Relaxed structures from a DFT study of Si on Mo's site in free-standing monolayer 2H-MoSe2

They can include metastable forms and reference structures, such as a clean host or a free molecule. Learned potentials proposed many of the starting structures, and made any amorphous part.

A slab (Mo35Se72Si, charge -2), relaxed in r2SCAN+rVV10:
108
Lattice="19.822 0 0 -9.911 17.1663 0 0 0 19" pbc="T T F"
Se 0 2.099 7.654
Se -1.669 4.836 7.79
Se 1.67 4.835 7.79
Se 0.001 7.672 7.844
Se 3.336 1.867 7.863
Se 6.617 1.887 7.888
Se 9.912 1.897 7.886
Se 13.206 1.887 7.889
Se 16.487 1.866 7.866
Se 4.961 4.77 7.865
Se 8.262 4.763 7.881
Se 11.562 4.763 7.882
Se 14.862 4.769 7.867
Se 6.612 7.639 7.885
Se 9.912 7.635 7.894
Se 13.212 7.638 7.885
Se -3.311 7.658 7.861
Se 3.313 7.659 7.86
Se -4.96 10.505 7.897
Se -1.654 10.51 7.878
Se 1.656 10.511 7.878
Se 4.962 10.506 7.897
Se 8.263 10.505 7.921
Se 11.56 10.504 7.921
Se -6.621 13.367 7.933
Se -3.309 13.353 7.911
Se 0.001 13.353 7.89
Se 3.311 13.354 7.912
Se 6.623 13.368 7.935
Se -4.934 16.185 7.903
Se -1.644 16.199 7.89
Se 1.645 16.199 7.891
Se 4.934 16.186 7.905
Se 9.911 13.365 7.971
Se -8.306 16.304 8.114
Se 8.304 16.304 8.114
Mo -1.686 2.929 9.403
Mo 1.688 2.928 9.402
Mo 4.958 2.862 9.522
Mo 8.262 2.855 9.539
Mo 11.561 2.855 9.54
Mo 14.865 2.862 9.524
Mo 0.001 5.747 9.464
Mo 6.607 5.724 9.529
Mo 9.912 5.718 9.539
Mo 13.217 5.723 9.53
Mo -3.295 5.752 9.505
Mo 3.296 5.752 9.504
Mo -4.951 8.589 9.539
Mo -1.652 8.598 9.519
Mo 1.654 8.598 9.519
Mo 4.952 8.589 9.539
Mo 0.001 11.446 9.541
Mo 0 17.156 9.547
Mo 3.422 0.001 9.602
Mo 16.401 0 9.604
Mo 8.257 8.58 9.554
Mo 11.567 8.579 9.554
Mo -6.592 11.441 9.575
Mo -3.297 11.44 9.553
Mo 3.298 11.44 9.553
Mo 6.595 11.442 9.575
Mo 9.912 11.432 9.596
Mo 8.233 14.241 9.648
Mo 11.591 14.24 9.647
Mo -4.945 14.298 9.586
Mo -1.642 14.3 9.556
Mo 1.643 14.3 9.556
Mo 4.946 14.298 9.588
Mo -3.279 17.139 9.555
Mo 3.279 17.139 9.557
Si 9.91 16.623 9.844
Se 0.001 1.696 10.788
Se -1.626 4.76 11.126
Se 1.628 4.759 11.124
Se 6.602 1.909 11.189
Se 9.911 1.906 11.197
Se 13.22 1.909 11.191
Se 3.264 1.964 11.157
Se 16.56 1.963 11.158
Se 4.939 4.776 11.168
Se 8.253 4.765 11.189
Se 11.57 4.765 11.19
Se 14.885 4.776 11.17
Se -3.288 7.628 11.182
Se 0.001 7.621 11.157
Se 3.29 7.628 11.181
Se 6.597 7.619 11.195
Se 9.912 7.618 11.203
Se 13.227 7.619 11.196
Se -4.937 10.474 11.214
Se -1.642 10.48 11.197
Se 1.644 10.48 11.197
Se 4.939 10.475 11.214
Se 8.247 10.468 11.229
Se 11.577 10.467 11.229
Se -3.282 13.336 11.22
Se 0 13.34 11.211
Se 3.283 13.336 11.22
Se -1.633 16.205 11.214
Se 1.633 16.205 11.215
Se -6.567 13.312 11.27
Se 6.569 13.312 11.271
Se 9.912 13.308 11.291
Se -8.126 16.171 11.343
Se -4.884 16.201 11.26
Se 4.884 16.2 11.262
Se 8.125 16.171 11.346

A slab (Mo35Se72Si, charge -2), relaxed in HSE06:
108
Lattice="19.6876 0 0 -9.8438 17.05 0 0 0 19" pbc="T T F"
Se -1.646 4.772 7.831
Se 1.646 4.772 7.831
Se -3.279 7.592 7.846
Se 3.279 7.592 7.846
Se -4.909 10.415 7.846
Se -1.636 10.422 7.847
Se 1.636 10.422 7.847
Se 4.909 10.414 7.846
Se -6.534 13.239 7.83
Se 6.534 13.238 7.831
Se 0 13.256 7.847
Se -4.888 16.09 7.83
Se -1.63 16.094 7.846
Se 1.63 16.094 7.846
Se 4.887 16.089 7.831
Se -0.001 1.893 7.943
Se 3.295 1.903 7.855
Se 6.57 1.887 7.855
Se 9.844 1.891 7.851
Se 13.119 1.887 7.856
Se 16.394 1.901 7.857
Se 4.92 4.746 7.855
Se 8.203 4.735 7.853
Se 11.486 4.735 7.853
Se 14.769 4.745 7.856
Se 0 7.587 7.855
Se 6.56 7.58 7.851
Se 9.844 7.579 7.853
Se 13.129 7.579 7.851
Se 8.194 10.417 7.856
Se 11.494 10.417 7.856
Se 9.844 13.245 7.856
Se -3.274 13.257 7.855
Se 3.273 13.256 7.855
Se -8.204 16.103 7.942
Se 8.202 16.102 7.942
Si 0 0 9.499
Mo 3.388 0.013 9.499
Mo 16.299 0.011 9.5
Mo 4.932 2.847 9.499
Mo 8.208 2.839 9.5
Mo 11.48 2.839 9.5
Mo 14.757 2.847 9.5
Mo 1.705 2.927 9.5
Mo 17.984 2.928 9.501
Mo -3.271 5.714 9.5
Mo 0 5.693 9.5
Mo 3.272 5.713 9.5
Mo 6.563 5.689 9.5
Mo 9.844 5.683 9.5
Mo 13.125 5.689 9.5
Mo -4.915 8.529 9.5
Mo -1.642 8.537 9.5
Mo 1.642 8.537 9.5
Mo 4.916 8.529 9.5
Mo 8.199 8.522 9.5
Mo 11.489 8.522 9.5
Mo -6.532 11.36 9.5
Mo -3.272 11.359 9.5
Mo 0 11.367 9.5
Mo 3.272 11.359 9.5
Mo 6.532 11.36 9.5
Mo 9.844 11.355 9.5
Mo 8.161 14.11 9.5
Mo 11.527 14.11 9.5
Mo -4.914 14.204 9.5
Mo -1.63 14.204 9.5
Mo 1.629 14.203 9.5
Mo 4.913 14.203 9.5
Mo -3.26 17.027 9.5
Mo 0 17.043 9.5
Mo 3.26 17.026 9.501
Se 0 1.895 11.059
Se 3.296 1.902 11.143
Se 6.57 1.887 11.144
Se 9.844 1.891 11.149
Se 13.118 1.887 11.145
Se 16.394 1.901 11.144
Se 4.92 4.746 11.144
Se 8.203 4.735 11.147
Se 11.486 4.735 11.147
Se 14.769 4.746 11.144
Se 0 7.587 11.145
Se 6.56 7.579 11.149
Se 9.844 7.579 11.147
Se 13.129 7.579 11.149
Se 8.194 10.416 11.144
Se 11.495 10.417 11.144
Se 9.844 13.245 11.144
Se -3.274 13.257 11.145
Se 3.273 13.256 11.145
Se -8.205 16.104 11.056
Se 8.204 16.103 11.058
Se -1.646 4.773 11.17
Se 1.647 4.772 11.169
Se -3.279 7.592 11.154
Se 3.279 7.591 11.154
Se -4.909 10.415 11.153
Se -1.636 10.422 11.153
Se 1.636 10.422 11.153
Se 4.909 10.414 11.154
Se -6.534 13.238 11.169
Se 6.535 13.238 11.17
Se 0 13.256 11.153
Se -4.889 16.09 11.169
Se -1.63 16.094 11.154
Se 1.629 16.093 11.154
Se 4.887 16.089 11.17

A slab (Mo35Se72Si, charge -2), relaxed in HSE06:
108
Lattice="19.6876 0 0 -9.8438 17.05 0 0 0 19" pbc="T T F"
Se 0 2.068 7.687
Se -1.658 4.798 7.8
Se 1.658 4.798 7.8
Se 0 7.615 7.849
Se 3.315 1.86 7.87
Se 6.573 1.876 7.89
Se 9.844 1.885 7.887
Se 13.114 1.876 7.89
Se 16.372 1.86 7.87
Se 4.927 4.739 7.869
Se 8.205 4.731 7.882
Se 11.482 4.731 7.882
Se 14.76 4.739 7.869
Se -3.288 7.604 7.862
Se 3.288 7.604 7.862
Se 6.566 7.585 7.884
Se 9.844 7.583 7.893
Se 13.122 7.585 7.884
Se -4.925 10.431 7.894
Se -1.643 10.437 7.878
Se 1.643 10.437 7.878
Se 4.925 10.432 7.894
Se 8.205 10.43 7.917
Se 11.483 10.43 7.917
Se -6.573 13.272 7.926
Se -3.288 13.263 7.91
Se 0 13.262 7.89
Se 3.287 13.263 7.91
Se 6.573 13.272 7.926
Se -4.901 16.079 7.903
Se -1.633 16.09 7.89
Se 1.632 16.09 7.89
Se 4.9 16.079 7.903
Se 9.844 13.269 7.963
Se -8.248 16.187 8.109
Se 8.248 16.188 8.11
Mo 1.685 2.909 9.412
Mo 18.002 2.91 9.412
Mo 4.928 2.845 9.52
Mo 8.207 2.837 9.533
Mo 11.48 2.837 9.533
Mo 14.759 2.845 9.52
Mo -3.275 5.714 9.502
Mo 0 5.705 9.467
Mo 3.274 5.714 9.502
Mo 6.563 5.686 9.524
Mo 9.844 5.68 9.532
Mo 13.124 5.686 9.524
Mo -4.918 8.53 9.531
Mo -1.642 8.539 9.514
Mo 1.642 8.539 9.514
Mo 4.918 8.53 9.531
Mo 8.2 8.52 9.545
Mo 11.488 8.52 9.545
Mo -3.275 11.362 9.544
Mo 0 11.368 9.534
Mo 3.275 11.362 9.544
Mo -1.631 14.203 9.548
Mo 1.631 14.203 9.548
Mo -3.256 17.024 9.549
Mo 0 17.04 9.54
Mo 3.255 17.024 9.549
Mo 3.399 0.007 9.594
Mo 16.288 0.007 9.594
Mo -6.547 11.362 9.564
Mo 6.547 11.362 9.564
Mo 9.844 11.352 9.582
Mo 8.175 14.133 9.629
Mo 11.512 14.133 9.629
Mo -4.914 14.201 9.576
Mo 4.913 14.201 9.576
Si 9.845 16.561 9.818
Se 0 1.7 10.803
Se -1.621 4.732 11.122
Se 1.621 4.732 11.121
Se 0 7.569 11.147
Se 6.561 1.896 11.178
Se 9.844 1.893 11.184
Se 13.126 1.896 11.178
Se 3.25 1.951 11.15
Se 16.438 1.951 11.15
Se 4.908 4.747 11.158
Se 8.198 4.734 11.176
Se 11.489 4.734 11.176
Se 14.78 4.747 11.159
Se -3.269 7.578 11.17
Se 3.269 7.578 11.17
Se 6.552 7.569 11.181
Se 9.844 7.567 11.187
Se 13.135 7.569 11.181
Se -4.905 10.403 11.198
Se -1.632 10.409 11.183
Se 1.632 10.409 11.183
Se 4.905 10.403 11.198
Se 8.19 10.397 11.21
Se 11.498 10.397 11.21
Se -3.262 13.246 11.203
Se 0 13.249 11.196
Se 3.262 13.246 11.203
Se -4.853 16.091 11.244
Se -1.622 16.095 11.199
Se 1.622 16.094 11.199
Se 4.852 16.091 11.244
Se -6.524 13.22 11.251
Se 6.524 13.221 11.251
Se 9.844 13.216 11.265
Se -8.077 16.059 11.313
Se 8.077 16.059 11.311

A slab (Mo35Se72Si, charge +2), relaxed in rev-vdW-DF2:
108
Lattice="19.8217 0 0 -9.9108 17.1661 0 0 0 19" pbc="T T F"
Se 0.001 2.117 7.614
Se -1.687 4.882 7.678
Se 1.689 4.884 7.679
Se 3.332 1.856 7.759
Se 6.619 1.896 7.8
Se 9.91 1.903 7.796
Se 13.203 1.896 7.797
Se 16.491 1.855 7.757
Se 4.976 4.778 7.769
Se 8.266 4.767 7.801
Se 11.555 4.767 7.799
Se 14.846 4.778 7.766
Se 6.619 7.64 7.807
Se 9.911 7.632 7.815
Se 13.202 7.64 7.805
Se -3.323 7.663 7.781
Se 0 7.683 7.761
Se 3.323 7.663 7.783
Se -4.972 10.505 7.826
Se -1.661 10.517 7.806
Se 1.661 10.517 7.807
Se 4.971 10.504 7.827
Se -3.324 13.356 7.845
Se 0 13.362 7.818
Se 3.324 13.355 7.845
Se -4.951 16.181 7.837
Se -1.655 16.211 7.822
Se 1.655 16.21 7.821
Se 4.951 16.179 7.835
Se 8.267 10.491 7.857
Se 11.554 10.492 7.857
Se 9.911 13.342 7.916
Se -6.656 13.365 7.891
Se 6.656 13.364 7.891
Se -8.332 16.3 8.065
Se 8.331 16.297 8.062
Mo -1.669 2.959 9.296
Mo 1.668 2.96 9.296
Mo 4.951 2.872 9.446
Mo 14.871 2.871 9.443
Mo 0 5.736 9.393
Mo 3.31 5.729 9.431
Mo 16.512 5.728 9.429
Mo 6.601 0.003 9.497
Mo 9.911 0.013 9.487
Mo 13.221 0.003 9.495
Mo 8.264 2.855 9.476
Mo 11.558 2.855 9.475
Mo 6.604 5.721 9.467
Mo 9.911 5.72 9.48
Mo 13.218 5.721 9.465
Mo -1.655 8.592 9.457
Mo 1.655 8.592 9.458
Mo 4.962 8.583 9.484
Mo 8.261 8.565 9.504
Mo 11.561 8.565 9.503
Mo 14.86 8.582 9.482
Mo -3.309 11.439 9.501
Mo 3.309 11.439 9.502
Mo 6.603 11.427 9.532
Mo 13.218 11.428 9.532
Mo 0 11.451 9.486
Mo -4.966 14.305 9.542
Mo -1.65 14.306 9.501
Mo 1.65 14.306 9.501
Mo 4.966 14.304 9.541
Mo 3.401 0.001 9.555
Mo 16.421 -0.001 9.552
Mo 9.911 11.414 9.561
Mo 8.28 14.232 9.637
Mo 11.541 14.232 9.637
Si 9.91 16.523 9.93
Se -0.001 1.761 10.787
Se 6.595 1.933 11.148
Se 13.227 1.932 11.146
Se 3.257 1.963 11.1
Se 16.565 1.962 11.098
Se -1.624 4.756 11.073
Se 1.624 4.756 11.074
Se 4.944 4.773 11.127
Se 8.255 4.766 11.147
Se 11.568 4.766 11.146
Se 14.878 4.772 11.124
Se -3.294 7.614 11.13
Se -0.001 7.612 11.109
Se 3.293 7.615 11.132
Se 9.911 1.916 11.162
Se 6.599 7.609 11.163
Se 9.911 7.604 11.175
Se 13.224 7.609 11.161
Se 8.243 10.441 11.207
Se 11.579 10.441 11.206
Se -4.94 10.462 11.185
Se -1.645 10.476 11.157
Se 1.644 10.476 11.158
Se 4.939 10.463 11.186
Se -6.575 13.295 11.248
Se -3.287 13.337 11.186
Se 0 13.347 11.175
Se 3.287 13.338 11.186
Se 6.575 13.295 11.248
Se -4.892 16.205 11.227
Se -1.642 16.222 11.167
Se 1.643 16.223 11.165
Se 4.892 16.205 11.225
Se 9.91 13.256 11.31
Se 8.092 16.149 11.386
Se -8.094 16.151 11.386

A slab (Mo35Se72Si, charge +1, net moment 1 μB), relaxed in rev-vdW-DF2:
108
Lattice="19.8217 0 0 -9.9108 17.1661 0 0 0 19" pbc="T T F"
Se 0.01 2.11 7.615
Se -1.681 4.879 7.683
Se 1.684 4.856 7.695
Se 16.499 1.848 7.773
Se 3.344 1.869 7.785
Se 6.626 1.894 7.81
Se 9.913 1.901 7.807
Se 13.204 1.891 7.803
Se 4.976 4.772 7.787
Se 8.267 4.767 7.807
Se 11.559 4.766 7.805
Se 14.852 4.773 7.777
Se 6.619 7.639 7.813
Se 9.912 7.635 7.822
Se 13.204 7.641 7.811
Se -3.322 7.662 7.788
Se 0.001 7.676 7.77
Se 3.321 7.658 7.789
Se -4.973 10.51 7.831
Se -1.662 10.515 7.81
Se 1.658 10.512 7.811
Se 4.968 10.503 7.831
Se 3.316 13.35 7.849
Se -3.325 13.358 7.849
Se -0.003 13.357 7.824
Se -4.949 16.19 7.844
Se -1.653 16.207 7.827
Se 1.649 16.205 7.826
Se 4.931 16.171 7.832
Se 8.267 10.497 7.861
Se 11.554 10.499 7.86
Se -6.658 13.382 7.897
Se 6.646 13.364 7.894
Se 9.908 13.354 7.919
Se -8.35 16.343 8.076
Se 8.309 16.29 8.077
Mo -1.648 2.965 9.299
Mo 1.694 2.953 9.339
Mo 14.868 2.865 9.447
Mo -3.303 5.729 9.437
Mo -0.001 5.732 9.4
Mo 3.304 5.734 9.442
Mo 9.911 0.005 9.493
Mo 4.97 2.867 9.465
Mo 8.267 2.858 9.484
Mo 11.564 2.856 9.48
Mo 6.61 5.724 9.474
Mo 9.914 5.719 9.485
Mo 13.22 5.722 9.47
Mo -1.656 8.592 9.461
Mo 1.656 8.591 9.463
Mo 4.959 8.581 9.487
Mo 8.261 8.571 9.507
Mo 11.563 8.571 9.506
Mo 14.86 8.585 9.486
Mo -3.308 11.441 9.504
Mo -0.002 11.446 9.49
Mo 3.304 11.435 9.505
Mo 6.599 11.429 9.535
Mo 13.216 11.438 9.533
Mo -4.962 14.31 9.546
Mo -1.65 14.304 9.506
Mo 1.646 14.302 9.506
Mo 4.953 14.301 9.545
Mo -3.298 17.164 9.505
Mo 3.3 17.16 9.5
Mo 3.4 0 9.563
Mo 9.911 11.423 9.562
Mo 8.27 14.227 9.64
Mo 11.535 14.252 9.636
Mo 6.49 17.133 9.552
Si 9.898 16.563 9.935
Se 0.007 1.75 10.798
Se 13.23 1.926 11.149
Se 3.273 1.972 11.118
Se 16.578 1.953 11.082
Se -1.621 4.751 11.082
Se 1.626 4.765 11.09
Se 4.947 4.777 11.132
Se 11.572 4.766 11.15
Se 14.882 4.767 11.126
Se -3.294 7.615 11.134
Se -0.001 7.611 11.111
Se 3.293 7.617 11.139
Se 6.61 1.925 11.16
Se 9.917 1.914 11.163
Se 8.259 4.768 11.153
Se 6.6 7.612 11.165
Se 9.913 7.609 11.175
Se 13.225 7.611 11.163
Se 8.244 10.448 11.207
Se 11.578 10.449 11.207
Se -4.943 10.469 11.184
Se -1.647 10.475 11.16
Se 1.642 10.473 11.161
Se 4.937 10.462 11.187
Se -6.581 13.31 11.245
Se -3.289 13.338 11.189
Se -0.003 13.342 11.177
Se 3.28 13.332 11.19
Se -4.888 16.209 11.233
Se -1.638 16.216 11.174
Se 1.638 16.217 11.171
Se 4.875 16.197 11.235
Se 6.566 13.294 11.25
Se 9.912 13.268 11.309
Se 8.077 16.147 11.381
Se -8.101 16.167 11.385

A slab (Mo35Se72Si, net moment 2 μB), relaxed in rev-vdW-DF2:
108
Lattice="19.8217 0 0 -9.9108 17.1661 0 0 0 19" pbc="T T F"
Se 0 2.1 7.632
Se -1.679 4.861 7.719
Se 1.679 4.862 7.717
Se 3.337 1.862 7.8
Se 6.621 1.892 7.824
Se 9.911 1.901 7.826
Se 13.202 1.892 7.827
Se 16.485 1.861 7.803
Se 4.968 4.776 7.801
Se 8.264 4.766 7.824
Se 11.558 4.766 7.826
Se 14.853 4.774 7.804
Se 6.615 7.64 7.831
Se 9.911 7.635 7.841
Se 13.207 7.639 7.832
Se -3.319 7.66 7.808
Se 0 7.677 7.788
Se 3.318 7.662 7.807
Se -4.967 10.505 7.848
Se -1.658 10.513 7.827
Se 1.657 10.513 7.828
Se 4.967 10.506 7.848
Se 0 13.357 7.84
Se -1.649 16.204 7.839
Se 1.649 16.204 7.84
Se 8.265 10.499 7.875
Se 11.556 10.498 7.875
Se -6.64 13.366 7.897
Se -3.318 13.353 7.863
Se 3.317 13.354 7.864
Se 6.64 13.367 7.899
Se 9.911 13.351 7.928
Se -4.941 16.183 7.85
Se 4.94 16.183 7.853
Se -8.318 16.3 8.068
Se 8.314 16.297 8.068
Mo -1.671 2.947 9.345
Mo 1.671 2.948 9.343
Mo 0 5.741 9.421
Mo 9.91 0.001 9.508
Mo 4.962 2.87 9.473
Mo 8.262 2.857 9.498
Mo 11.559 2.857 9.499
Mo 14.86 2.869 9.477
Mo -3.302 5.739 9.462
Mo 3.302 5.74 9.459
Mo 6.606 5.723 9.489
Mo 9.911 5.719 9.502
Mo 13.216 5.722 9.492
Mo -4.957 8.585 9.504
Mo -1.655 8.594 9.481
Mo 1.654 8.594 9.481
Mo 4.957 8.586 9.503
Mo 8.258 8.573 9.522
Mo 11.564 8.572 9.522
Mo -6.599 11.435 9.547
Mo -3.304 11.439 9.52
Mo 0 11.448 9.506
Mo 3.303 11.439 9.52
Mo 6.599 11.435 9.547
Mo -1.647 14.303 9.52
Mo 1.646 14.303 9.521
Mo -3.294 17.155 9.515
Mo 3.292 17.155 9.518
Mo 9.911 11.422 9.572
Mo 8.259 14.233 9.635
Mo 11.563 14.234 9.634
Mo -4.956 14.303 9.555
Mo 4.955 14.303 9.557
Mo -6.498 17.156 9.569
Mo 6.498 17.155 9.572
Si 9.908 16.565 9.877
Se 0.001 1.723 10.795
Se 3.263 1.964 11.119
Se 16.56 1.962 11.122
Se -1.623 4.757 11.103
Se 1.624 4.758 11.102
Se 4.942 4.775 11.146
Se 14.88 4.774 11.149
Se 0 7.616 11.132
Se 6.6 1.921 11.167
Se 9.91 1.912 11.177
Se 13.221 1.921 11.17
Se 8.253 4.766 11.167
Se 11.567 4.766 11.168
Se -3.292 7.62 11.157
Se 3.292 7.621 11.156
Se 6.597 7.613 11.178
Se 9.911 7.611 11.189
Se 13.225 7.613 11.18
Se -4.939 10.468 11.2
Se -1.644 10.477 11.177
Se 1.643 10.477 11.177
Se 4.939 10.468 11.2
Se 8.244 10.454 11.219
Se 11.578 10.454 11.219
Se -3.285 13.337 11.201
Se -0.001 13.344 11.191
Se 3.284 13.337 11.202
Se -4.884 16.203 11.243
Se -1.638 16.215 11.188
Se 1.636 16.214 11.189
Se 4.883 16.203 11.245
Se -6.571 13.305 11.258
Se 6.571 13.304 11.259
Se 9.911 13.281 11.302
Se -8.106 16.159 11.365
Se 8.103 16.157 11.368

A slab (Mo35Se72Si, charge -1, net moment 1 μB), relaxed in rev-vdW-DF2:
108
Lattice="19.8217 0 0 -9.9108 17.1661 0 0 0 19" pbc="T T F"
Se 0.006 2.081 7.647
Se 1.679 4.827 7.75
Se -1.67 4.866 7.73
Se 3.36 1.879 7.818
Se 6.626 1.893 7.846
Se 9.915 1.9 7.839
Se 13.209 1.888 7.835
Se 16.501 1.851 7.814
Se 4.971 4.775 7.823
Se 8.267 4.766 7.837
Se 11.564 4.765 7.836
Se 14.863 4.772 7.813
Se 6.615 7.639 7.842
Se 13.211 7.64 7.841
Se -3.315 7.661 7.819
Se 0.003 7.673 7.799
Se 3.314 7.657 7.814
Se -1.66 10.513 7.835
Se 1.652 10.51 7.835
Se -0.005 13.355 7.847
Se -1.649 16.203 7.846
Se 1.643 16.201 7.846
Se 4.923 16.171 7.849
Se 9.913 7.636 7.851
Se -4.968 10.511 7.856
Se 4.96 10.5 7.854
Se 8.263 10.501 7.881
Se 11.557 10.504 7.881
Se 3.306 13.347 7.868
Se -6.637 13.379 7.897
Se -3.32 13.36 7.871
Se 6.619 13.353 7.895
Se 9.908 13.36 7.933
Se -4.949 16.2 7.871
Se -8.337 16.339 8.077
Se 8.276 16.26 8.064
Mo -1.64 2.949 9.343
Mo 1.718 2.917 9.394
Mo -0.001 5.744 9.435
Mo 4.971 2.87 9.5
Mo 8.271 2.86 9.512
Mo 11.568 2.854 9.507
Mo 14.871 2.865 9.48
Mo -3.297 5.74 9.472
Mo 6.613 5.726 9.503
Mo 9.916 5.72 9.512
Mo 13.222 5.722 9.499
Mo 3.301 5.751 9.474
Mo -4.955 8.59 9.512
Mo -1.652 8.596 9.49
Mo 1.654 8.594 9.49
Mo 4.952 8.585 9.512
Mo 8.259 8.578 9.529
Mo 11.567 8.577 9.528
Mo -3.303 11.443 9.526
Mo -0.004 11.447 9.514
Mo 3.297 11.435 9.526
Mo -1.647 14.305 9.528
Mo 1.641 14.299 9.527
Mo -3.281 17.149 9.529
Mo 3.287 17.146 9.522
Mo -0.001 17.162 9.517
Mo 3.401 0.032 9.582
Mo -6.601 11.447 9.55
Mo 6.59 11.431 9.552
Mo 9.909 11.428 9.574
Mo 8.229 14.218 9.63
Mo -4.958 14.307 9.562
Mo 4.942 14.293 9.559
Mo 11.571 14.255 9.627
Mo 6.474 17.132 9.571
Si 9.884 16.588 9.849
Se 0.02 1.708 10.796
Se 16.581 1.949 11.111
Se -1.618 4.751 11.112
Se 1.634 4.764 11.115
Se 0.001 7.618 11.143
Se 6.614 1.916 11.182
Se 9.919 1.909 11.185
Se 13.233 1.915 11.172
Se 3.292 1.978 11.169
Se 4.946 4.785 11.159
Se 8.26 4.768 11.18
Se 11.575 4.765 11.175
Se 14.888 4.768 11.155
Se -3.29 7.623 11.164
Se 3.29 7.625 11.17
Se 6.598 7.619 11.186
Se 9.914 7.616 11.194
Se 13.228 7.616 11.185
Se -4.943 10.477 11.203
Se -1.647 10.48 11.185
Se 1.639 10.477 11.185
Se 4.933 10.466 11.206
Se 8.244 10.461 11.222
Se 11.577 10.464 11.221
Se -3.289 13.342 11.207
Se -0.004 13.342 11.198
Se 3.276 13.331 11.208
Se -4.894 16.214 11.245
Se -1.635 16.21 11.202
Se 1.634 16.21 11.196
Se -6.578 13.32 11.261
Se 6.556 13.296 11.265
Se 9.912 13.299 11.291
Se 4.87 16.191 11.253
Se 8.089 16.144 11.352
Se -8.129 16.18 11.353

A slab (Mo35Se72Si, charge -2), relaxed in rev-vdW-DF2:
108
Lattice="19.8217 0 0 -9.9108 17.1661 0 0 0 19" pbc="T T F"
Se 3.311 1.912 7.835
Se 6.612 1.9 7.833
Se 9.911 1.903 7.829
Se 13.21 1.9 7.833
Se 16.511 1.912 7.836
Se -1.657 4.809 7.805
Se 1.656 4.808 7.805
Se 4.951 4.776 7.833
Se 8.257 4.767 7.831
Se 11.565 4.767 7.831
Se 14.871 4.776 7.833
Se -3.301 7.644 7.823
Se 0 7.641 7.832
Se 3.301 7.644 7.823
Se 6.603 7.632 7.829
Se 9.911 7.632 7.831
Se 13.218 7.632 7.829
Se -4.942 10.486 7.823
Se -1.647 10.493 7.823
Se 1.647 10.493 7.823
Se 4.942 10.486 7.823
Se 8.25 10.49 7.833
Se 11.571 10.49 7.833
Se -6.575 13.327 7.805
Se -3.293 13.345 7.832
Se 0 13.346 7.823
Se 3.294 13.346 7.832
Se 6.575 13.328 7.805
Se 9.911 13.342 7.835
Se -4.918 16.196 7.805
Se -1.641 16.203 7.823
Se 1.641 16.203 7.823
Se 4.918 16.196 7.805
Se 0 1.918 7.919
Se -8.249 16.207 7.918
Se 8.25 16.207 7.919
Si 0.001 0 9.5
Mo 3.414 0.003 9.5
Mo 16.407 0.002 9.5
Mo 4.962 2.865 9.5
Mo 8.263 2.857 9.5
Mo 11.559 2.857 9.5
Mo 14.86 2.865 9.5
Mo 1.71 2.955 9.5
Mo 18.112 2.956 9.5
Mo 0 5.735 9.5
Mo 6.606 5.727 9.5
Mo 9.911 5.722 9.5
Mo 13.216 5.727 9.5
Mo -3.292 5.753 9.5
Mo 3.292 5.752 9.5
Mo -4.948 8.587 9.5
Mo -1.653 8.596 9.5
Mo 1.653 8.596 9.5
Mo 4.948 8.587 9.5
Mo 8.254 8.582 9.5
Mo 11.568 8.582 9.5
Mo -6.575 11.439 9.5
Mo -3.293 11.436 9.5
Mo 0 11.444 9.5
Mo 3.293 11.436 9.5
Mo 6.575 11.439 9.5
Mo 9.911 11.436 9.5
Mo 8.207 14.208 9.5
Mo 11.615 14.207 9.5
Mo -4.945 14.299 9.5
Mo -1.64 14.3 9.5
Mo 1.64 14.3 9.5
Mo 4.945 14.299 9.5
Mo -3.283 17.141 9.5
Mo 3.283 17.141 9.5
Mo 0 17.158 9.5
Se 0 1.919 11.082
Se -8.249 16.207 11.082
Se 8.25 16.208 11.081
Se 3.312 1.912 11.165
Se 6.612 1.9 11.166
Se 9.911 1.903 11.171
Se 13.21 1.9 11.167
Se 16.511 1.912 11.165
Se -1.657 4.809 11.195
Se 1.657 4.809 11.195
Se 4.951 4.776 11.166
Se 8.257 4.767 11.168
Se 11.565 4.767 11.168
Se 14.871 4.776 11.166
Se -3.301 7.644 11.176
Se 0 7.642 11.167
Se 3.301 7.644 11.176
Se 6.603 7.632 11.171
Se 9.911 7.631 11.168
Se 13.218 7.632 11.171
Se -4.942 10.486 11.176
Se -1.647 10.493 11.176
Se 1.647 10.493 11.176
Se 4.942 10.486 11.177
Se 8.25 10.49 11.167
Se 11.572 10.49 11.166
Se -6.575 13.327 11.195
Se -3.293 13.345 11.167
Se 0 13.346 11.176
Se 3.293 13.345 11.167
Se 6.575 13.327 11.195
Se 9.911 13.342 11.165
Se -4.918 16.196 11.194
Se -1.641 16.203 11.176
Se 1.641 16.203 11.177
Se 4.918 16.196 11.195
